Relaxed structures from a DFT study of CH3CH2CH2 adsorbed on Ni/Si-terminated NiSi(111)

They can include metastable forms and reference structures, such as a clean host or a free molecule. Learned potentials proposed many of the starting structures, and made any amorphous part.

A slab (C3H7Ni42Si48), relaxed in rev-vdW-DF2 with the first 51 atoms held:
100
Lattice="12.2077 0 0 -3.6401 9.4845 0 0 0 27.5" pbc="T T F"
Si 10.925 0.632 6
Si 5.643 3.794 6
Si 0.36 6.955 6
Ni 10.224 2.833 6.214
Ni 4.942 5.995 6.214
Ni -0.341 9.156 6.214
Si 5.426 0.475 6.349
Si 0.144 3.637 6.349
Si 7.069 6.798 6.349
Si 1.746 1.488 6.425
Si 8.671 4.65 6.425
Si 3.389 7.811 6.425
Ni 3.874 2.291 6.56
Ni -1.409 5.453 6.56
Ni 5.516 8.614 6.56
Si 8.455 1.331 6.774
Si 3.172 4.492 6.774
Si -2.11 7.654 6.774
Ni 6.365 2.25 7.511
Ni 1.083 5.412 7.511
Ni 8.008 8.573 7.511
Ni -0.119 1.743 7.78
Ni 6.806 4.905 7.78
Ni 1.523 8.066 7.78
Si 9.998 2.662 8.517
Si 4.716 5.824 8.517
Si -0.567 8.985 8.517
Ni 2.372 1.702 8.731
Ni 9.297 4.863 8.731
Ni 4.015 8.025 8.731
Si 6.102 0.357 8.942
Si 4.499 2.505 8.866
Si 0.82 3.518 8.942
Si -0.783 5.667 8.866
Si 7.745 6.68 8.942
Si 6.142 8.828 8.866
Ni 8.229 1.16 9.077
Ni 2.947 4.321 9.077
Ni -2.336 7.483 9.077
Si 0.603 0.2 9.291
Si 7.528 3.361 9.291
Si 2.246 6.522 9.291
Ni 10.721 1.119 10.028
Ni 5.438 4.28 10.028
Ni 0.156 7.441 10.028
Ni 4.236 0.612 10.296
Ni -1.046 3.773 10.296
Ni 5.879 6.934 10.296
Si 2.147 1.531 11.033
Si 9.072 4.692 11.033
Si 3.789 7.854 11.033
Ni 1.439 3.716 11.228
Ni 8.368 6.883 11.226
Ni 6.707 0.564 11.253
Si 8.856 1.338 11.417
Si 3.574 4.512 11.409
Si -1.699 7.68 11.429
Si 5.167 2.379 11.459
Si -0.114 5.53 11.483
Si 6.809 8.69 11.503
Ni 0.386 0.006 11.576
Ni 7.306 3.168 11.575
Ni 2.022 6.331 11.574
Si -0.323 2.223 11.798
Si 6.612 5.39 11.792
Si 1.319 8.542 11.765
Ni 9.762 3.135 12.542
Ni 4.489 6.3 12.541
Ni -0.803 9.471 12.618
Ni 3.288 2.62 12.827
Ni -2 5.77 12.853
Ni 4.909 8.943 12.87
Si 6.499 0.293 13.642
Si 1.273 3.428 13.628
Si 8.199 6.626 13.631
Ni 5.72 2.529 13.671
Ni 0.452 5.668 13.706
Ni 7.358 8.856 13.728
Si 0.919 0.081 13.94
Si 7.85 3.2 13.934
Si 2.587 6.348 13.933
Ni 1.148 8.159 13.93
Si 9.481 1.243 14.036
Ni -0.524 1.875 13.993
Si 4.227 4.387 14.011
Ni 6.432 5.031 13.983
Si -1.062 7.538 14.009
Si -1.084 4.075 14.232
Si 5.836 7.234 14.244
Si 4.147 0.961 14.313
C 3.685 1.081 16.164
H 2.872 1.83 16.193
H 6.382 0.115 16.428
H 3.244 0.121 16.484
H 5.323 2.394 16.727
C 4.822 1.49 17.114
C 5.851 0.389 17.355
H 1.73 8.957 17.734
H 6.608 0.706 18.086
H 4.374 1.78 18.08

A slab (C3H7Ni42Si48), relaxed in rev-vdW-DF2 with the first 51 atoms held:
100
Lattice="12.2077 0 0 -3.6401 9.4845 0 0 0 27.5" pbc="T T F"
Si 10.925 0.632 6
Si 5.643 3.794 6
Si 0.36 6.955 6
Ni 10.224 2.833 6.214
Ni 4.942 5.995 6.214
Ni -0.341 9.156 6.214
Si 5.426 0.475 6.349
Si 0.144 3.637 6.349
Si 7.069 6.798 6.349
Si 1.746 1.488 6.425
Si 8.671 4.65 6.425
Si 3.389 7.811 6.425
Ni 3.874 2.291 6.56
Ni -1.409 5.453 6.56
Ni 5.516 8.614 6.56
Si 8.455 1.331 6.774
Si 3.172 4.492 6.774
Si -2.11 7.654 6.774
Ni 6.365 2.25 7.511
Ni 1.083 5.412 7.511
Ni 8.008 8.573 7.511
Ni -0.119 1.743 7.78
Ni 6.806 4.905 7.78
Ni 1.523 8.066 7.78
Si 9.998 2.662 8.517
Si 4.716 5.824 8.517
Si -0.567 8.985 8.517
Ni 2.372 1.702 8.731
Ni 9.297 4.863 8.731
Ni 4.015 8.025 8.731
Si 6.102 0.357 8.942
Si 4.499 2.505 8.866
Si 0.82 3.518 8.942
Si -0.783 5.667 8.866
Si 7.745 6.68 8.942
Si 6.142 8.828 8.866
Ni 8.229 1.16 9.077
Ni 2.947 4.321 9.077
Ni -2.336 7.483 9.077
Si 0.603 0.2 9.291
Si 7.528 3.361 9.291
Si 2.246 6.522 9.291
Ni 10.721 1.119 10.028
Ni 5.438 4.28 10.028
Ni 0.156 7.441 10.028
Ni 4.236 0.612 10.296
Ni -1.046 3.773 10.296
Ni 5.879 6.934 10.296
Si 2.147 1.531 11.033
Si 9.072 4.692 11.033
Si 3.789 7.854 11.033
Ni 6.725 0.56 11.226
Ni 8.365 6.876 11.227
Ni 1.424 3.725 11.259
Si 8.866 1.356 11.427
Si 3.572 4.501 11.418
Si -1.709 7.675 11.407
Si 5.166 2.367 11.502
Si -0.117 5.54 11.463
Si 6.811 8.69 11.485
Ni 0.379 0.009 11.575
Ni 7.309 3.168 11.575
Ni 2.022 6.33 11.576
Si -0.323 2.22 11.767
Si 6.601 5.384 11.798
Si 1.329 8.552 11.791
Ni 4.48 6.298 12.543
Ni -0.794 9.464 12.538
Ni 9.764 3.147 12.611
Ni -1.998 5.783 12.833
Ni 3.265 2.621 12.869
Ni 4.926 8.932 12.854
Si 6.556 0.302 13.631
Si 8.196 6.593 13.624
Ni 5.716 2.533 13.726
Si 1.214 3.454 13.656
Ni 0.435 5.688 13.678
Ni 7.376 8.83 13.708
Si 0.943 0.026 13.935
Ni -0.495 1.839 13.933
Si 7.844 3.243 13.937
Si 2.565 6.361 13.934
Si 9.504 1.219 14.008
Si 4.199 4.404 14.033
Ni 6.401 5.037 13.993
Si -1.054 7.554 14
Ni 1.15 8.193 13.983
Si 4.195 0.912 14.241
Si 5.839 7.237 14.236
Si -1.148 4.13 14.317
C -1.571 4.132 16.179
H 9.255 5.802 16.224
H 9.876 3.345 16.339
H -1.286 6.236 16.622
H -0.66 3.792 16.703
C -2.056 5.459 16.772
C 9.821 5.343 18.26
H 9.024 4.602 18.428
H 9.479 6.306 18.666
H -1.505 5.025 18.837

A slab (C3H7Ni42Si48), relaxed in rev-vdW-DF2 with the first 51 atoms held:
100
Lattice="12.2077 0 0 -3.6401 9.4845 0 0 0 27.5" pbc="T T F"
Si 10.925 0.632 6
Si 5.643 3.794 6
Si 0.36 6.955 6
Ni 10.224 2.833 6.214
Ni 4.942 5.995 6.214
Ni -0.341 9.156 6.214
Si 5.426 0.475 6.349
Si 0.144 3.637 6.349
Si 7.069 6.798 6.349
Si 1.746 1.488 6.425
Si 8.671 4.65 6.425
Si 3.389 7.811 6.425
Ni 3.874 2.291 6.56
Ni -1.409 5.453 6.56
Ni 5.516 8.614 6.56
Si 8.455 1.331 6.774
Si 3.172 4.492 6.774
Si -2.11 7.654 6.774
Ni 6.365 2.25 7.511
Ni 1.083 5.412 7.511
Ni 8.008 8.573 7.511
Ni -0.119 1.743 7.78
Ni 6.806 4.905 7.78
Ni 1.523 8.066 7.78
Si 9.998 2.662 8.517
Si 4.716 5.824 8.517
Si -0.567 8.985 8.517
Ni 2.372 1.702 8.731
Ni 9.297 4.863 8.731
Ni 4.015 8.025 8.731
Si 6.102 0.357 8.942
Si 4.499 2.505 8.866
Si 0.82 3.518 8.942
Si -0.783 5.667 8.866
Si 7.745 6.68 8.942
Si 6.142 8.828 8.866
Ni 8.229 1.16 9.077
Ni 2.947 4.321 9.077
Ni -2.336 7.483 9.077
Si 0.603 0.2 9.291
Si 7.528 3.361 9.291
Si 2.246 6.522 9.291
Ni 10.721 1.119 10.028
Ni 5.438 4.28 10.028
Ni 0.156 7.441 10.028
Ni 4.236 0.612 10.296
Ni -1.046 3.773 10.296
Ni 5.879 6.934 10.296
Si 2.147 1.531 11.033
Si 9.072 4.692 11.033
Si 3.789 7.854 11.033
Ni 6.722 0.553 11.231
Ni 1.443 3.72 11.227
Ni 8.349 6.886 11.255
Si 8.857 1.35 11.411
Si 3.584 4.518 11.43
Si -1.71 7.661 11.418
Si 5.168 2.368 11.484
Si -0.117 5.528 11.502
Si 6.809 8.702 11.461
Ni 0.382 0.007 11.572
Ni 7.304 3.169 11.574
Ni 2.026 6.327 11.573
Si -0.314 2.228 11.793
Si 6.601 5.38 11.766
Si 1.321 8.544 11.798
Ni 9.77 3.139 12.54
Ni -0.8 9.459 12.54
Ni 4.483 6.31 12.613
Ni 4.929 8.941 12.834
Ni 3.283 2.612 12.857
Ni -2.018 5.782 12.87
Si 6.557 0.264 13.635
Si 1.271 3.465 13.632
Si 8.137 6.61 13.644
Ni 5.735 2.506 13.706
Ni 0.428 5.694 13.728
Ni 7.367 8.854 13.667
Si 0.928 0.042 13.93
Si 7.869 3.192 13.933
Ni 6.426 4.999 13.933
Si 2.556 6.397 13.93
Si 9.51 1.226 14.012
Ni -0.493 1.869 13.984
Si 4.221 4.384 14.013
Si -1.085 7.567 14.036
Ni 1.118 8.196 13.993
Si 4.2 0.913 14.23
Si -1.092 4.072 14.245
Si 5.793 7.293 14.318
H 4.289 7.01 16.23
C 5.33 7.378 16.168
H 8.194 7.198 16.407
H 5.302 8.448 16.442
H 6.316 5.55 16.804
C 6.222 6.596 17.146
C 7.608 7.205 17.341
H 7.537 8.254 17.669
H 5.707 6.552 18.122
H 8.182 6.648 18.096

A slab (C3H7Ni42Si48), relaxed in rev-vdW-DF2 with the first 51 atoms held:
100
Lattice="12.2077 0 0 -3.6401 9.4845 0 0 0 27.5" pbc="T T F"
Si 10.925 0.632 6
Si 5.643 3.794 6
Si 0.36 6.955 6
Ni 10.224 2.833 6.214
Ni 4.942 5.995 6.214
Ni -0.341 9.156 6.214
Si 5.426 0.475 6.349
Si 0.144 3.637 6.349
Si 7.069 6.798 6.349
Si 1.746 1.488 6.425
Si 8.671 4.65 6.425
Si 3.389 7.811 6.425
Ni 3.874 2.291 6.56
Ni -1.409 5.453 6.56
Ni 5.516 8.614 6.56
Si 8.455 1.331 6.774
Si 3.172 4.492 6.774
Si -2.11 7.654 6.774
Ni 6.365 2.25 7.511
Ni 1.083 5.412 7.511
Ni 8.008 8.573 7.511
Ni -0.119 1.743 7.78
Ni 6.806 4.905 7.78
Ni 1.523 8.066 7.78
Si 9.998 2.662 8.517
Si 4.716 5.824 8.517
Si -0.567 8.985 8.517
Ni 2.372 1.702 8.731
Ni 9.297 4.863 8.731
Ni 4.015 8.025 8.731
Si 6.102 0.357 8.942
Si 4.499 2.505 8.866
Si 0.82 3.518 8.942
Si -0.783 5.667 8.866
Si 7.745 6.68 8.942
Si 6.142 8.828 8.866
Ni 8.229 1.16 9.077
Ni 2.947 4.321 9.077
Ni -2.336 7.483 9.077
Si 0.603 0.2 9.291
Si 7.528 3.361 9.291
Si 2.246 6.522 9.291
Ni 10.721 1.119 10.028
Ni 5.438 4.28 10.028
Ni 0.156 7.441 10.028
Ni 4.236 0.612 10.296
Ni -1.046 3.773 10.296
Ni 5.879 6.934 10.296
Si 2.147 1.531 11.033
Si 9.072 4.692 11.033
Si 3.789 7.854 11.033
Ni 1.439 3.716 11.229
Ni 8.368 6.882 11.226
Ni 6.706 0.564 11.258
Si 8.855 1.337 11.418
Si 3.574 4.513 11.409
Si -1.7 7.678 11.428
Si 5.167 2.379 11.458
Si -0.114 5.53 11.483
Si 6.81 8.69 11.502
Ni 0.385 0.006 11.576
Ni 7.306 3.168 11.573
Ni 2.022 6.332 11.575
Si -0.322 2.222 11.798
Si 6.612 5.389 11.792
Si 1.32 8.543 11.766
Ni 9.764 3.135 12.541
Ni 4.489 6.3 12.541
Ni -0.803 9.47 12.612
Ni 3.287 2.621 12.825
Ni -1.999 5.77 12.854
Ni 4.909 8.942 12.87
Si 1.274 3.427 13.63
Si 8.2 6.624 13.632
Si 6.5 0.288 13.655
Ni 5.721 2.527 13.668
Ni 0.453 5.667 13.705
Ni 7.36 8.854 13.727
Si 0.921 0.08 13.94
Si 7.851 3.2 13.931
Si 2.587 6.347 13.934
Ni 1.15 8.157 13.931
Si 9.482 1.242 14.034
Ni -0.523 1.873 13.993
Si 4.228 4.386 14.013
Ni 6.433 5.029 13.983
Si -1.059 7.54 14.011
Si -1.083 4.074 14.231
Si 5.838 7.233 14.242
Si 4.14 0.963 14.303
C 3.743 1.055 16.164
H 3.1 1.945 16.304
H 3.135 0.174 16.438
H 5.582 2.029 16.77
H 5.631 0.269 16.884
C 4.984 1.147 17.061
C 4.621 1.232 18.543
H 4.001 2.119 18.746
H 4.051 0.346 18.86
H 5.521 1.298 19.171

A slab (C3H7Ni42Si48), relaxed in rev-vdW-DF2 with the first 51 atoms held:
100
Lattice="12.2077 0 0 -3.6401 9.4845 0 0 0 27.5" pbc="T T F"
Si 10.925 0.632 6
Si 5.643 3.794 6
Si 0.36 6.955 6
Ni 10.224 2.833 6.214
Ni 4.942 5.995 6.214
Ni -0.341 9.156 6.214
Si 5.426 0.475 6.349
Si 0.144 3.637 6.349
Si 7.069 6.798 6.349
Si 1.746 1.488 6.425
Si 8.671 4.65 6.425
Si 3.389 7.811 6.425
Ni 3.874 2.291 6.56
Ni -1.409 5.453 6.56
Ni 5.516 8.614 6.56
Si 8.455 1.331 6.774
Si 3.172 4.492 6.774
Si -2.11 7.654 6.774
Ni 6.365 2.25 7.511
Ni 1.083 5.412 7.511
Ni 8.008 8.573 7.511
Ni -0.119 1.743 7.78
Ni 6.806 4.905 7.78
Ni 1.523 8.066 7.78
Si 9.998 2.662 8.517
Si 4.716 5.824 8.517
Si -0.567 8.985 8.517
Ni 2.372 1.702 8.731
Ni 9.297 4.863 8.731
Ni 4.015 8.025 8.731
Si 6.102 0.357 8.942
Si 4.499 2.505 8.866
Si 0.82 3.518 8.942
Si -0.783 5.667 8.866
Si 7.745 6.68 8.942
Si 6.142 8.828 8.866
Ni 8.229 1.16 9.077
Ni 2.947 4.321 9.077
Ni -2.336 7.483 9.077
Si 0.603 0.2 9.291
Si 7.528 3.361 9.291
Si 2.246 6.522 9.291
Ni 10.721 1.119 10.028
Ni 5.438 4.28 10.028
Ni 0.156 7.441 10.028
Ni 4.236 0.612 10.296
Ni -1.046 3.773 10.296
Ni 5.879 6.934 10.296
Si 2.147 1.531 11.033
Si 9.072 4.692 11.033
Si 3.789 7.854 11.033
Ni 6.726 0.56 11.226
Ni 8.365 6.877 11.229
Ni 1.425 3.725 11.254
Si 8.866 1.357 11.429
Si 3.573 4.5 11.417
Si -1.708 7.674 11.41
Si 5.167 2.367 11.503
Si -0.115 5.54 11.458
Si 6.811 8.691 11.483
Ni 0.38 0.008 11.575
Ni 7.311 3.167 11.576
Ni 2.023 6.33 11.575
Si -0.324 2.219 11.765
Si 6.603 5.384 11.798
Si 1.329 8.552 11.792
Ni 4.48 6.297 12.542
Ni -0.794 9.462 12.541
Ni 9.762 3.148 12.619
Ni -1.994 5.782 12.827
Ni 3.266 2.62 12.87
Ni 4.926 8.931 12.853
Si 6.556 0.303 13.631
Si 1.217 3.454 13.643
Si 8.199 6.589 13.629
Ni 5.716 2.533 13.728
Ni 0.438 5.691 13.67
Ni 7.378 8.829 13.706
Si 0.945 0.025 13.934
Ni -0.494 1.835 13.93
Si 7.844 3.243 13.94
Si 2.568 6.362 13.934
Si 9.504 1.215 14.008
Si 4.199 4.404 14.036
Ni 6.401 5.036 13.993
Si -1.055 7.549 14.011
Ni 1.15 8.193 13.983
Si 4.194 0.911 14.244
Si 5.842 7.236 14.232
Si -1.133 4.122 14.313
C -1.595 4.237 16.165
H 9.754 4.933 16.189
H 1.159 3.446 16.43
H 10.235 3.255 16.5
H -0.039 5.657 16.7
C -0.482 4.73 17.104
C 0.615 3.7 17.356
H 0.195 2.762 17.753
H 1.355 4.076 18.078
H -0.943 5.007 18.068
